Relaxed point defects in LaHfSbO6 (P312)

Each is one defect in a periodic cell, named by the atoms that it adds and removes. Nearby atoms may have rearranged, and its site needn't be the most stable one. Unless it was free, the lattice is the bulk crystal's, which may come from another functional.

One interstitial He atom (HeHf6La6O36Sb6), relaxed in r2SCAN with the lattice free:
55
Lattice="-8.0888 -4.6701 0 8.0888 -4.6701 0 -16.1777 0 10.3541" pbc="T T T"
O -1.047 -7.659 1.448
O -3.646 -6.436 1.443
O 1.765 -6.422 1.448
O -6.084 -4.614 1.443
O -0.712 -4.605 1.448
O 1.646 -2.966 1.443
O 4.683 -4.619 1.473
O -3.733 -2.98 1.473
O -0.944 -1.748 1.473
Hf 0.002 -6.229 2.535
Sb -2.697 -7.783 2.564
Hf -5.391 -6.229 2.563
Sb -5.392 -3.119 2.564
Sb 0.006 -3.115 2.564
Hf -2.694 -1.559 2.591
O -1.776 -6.396 3.64
O 0.747 -4.606 3.64
O -7.053 -3.015 3.64
O -4.348 -7.655 3.677
O -7.147 -6.418 3.677
O -10.073 -4.601 3.69
O -4.677 -4.613 3.677
O -1.64 -2.988 3.69
O -4.459 -1.758 3.69
La -13.46 -4.661 5.167
La -8.087 -4.694 5.167
La -2.714 -4.661 5.167
He -8.087 -1.559 5.167
O -6.101 -4.601 6.643
O -14.534 -2.988 6.643
O -11.714 -1.758 6.643
O -11.825 -7.655 6.656
O -14.398 -6.396 6.694
O -9.027 -6.418 6.656
O -16.92 -4.606 6.694
O -11.497 -4.613 6.656
O -9.12 -3.015 6.694
Hf -13.479 -1.559 7.742
Sb -13.477 -7.783 7.769
Hf -16.176 -6.229 7.799
Hf -10.783 -6.229 7.77
Sb -16.18 -3.115 7.769
Sb -10.782 -3.119 7.769
O -15.127 -7.659 8.885
O -17.939 -6.422 8.885
O -12.528 -6.436 8.89
O -20.857 -4.619 8.86
O -15.461 -4.605 8.885
O -10.09 -4.614 8.89
O -17.82 -2.966 8.89
O -12.441 -2.98 8.86
O -15.23 -1.748 8.86
La -18.887 -4.663 10.344
La -13.464 -4.663 10.344
La -16.176 -0.02 10.344
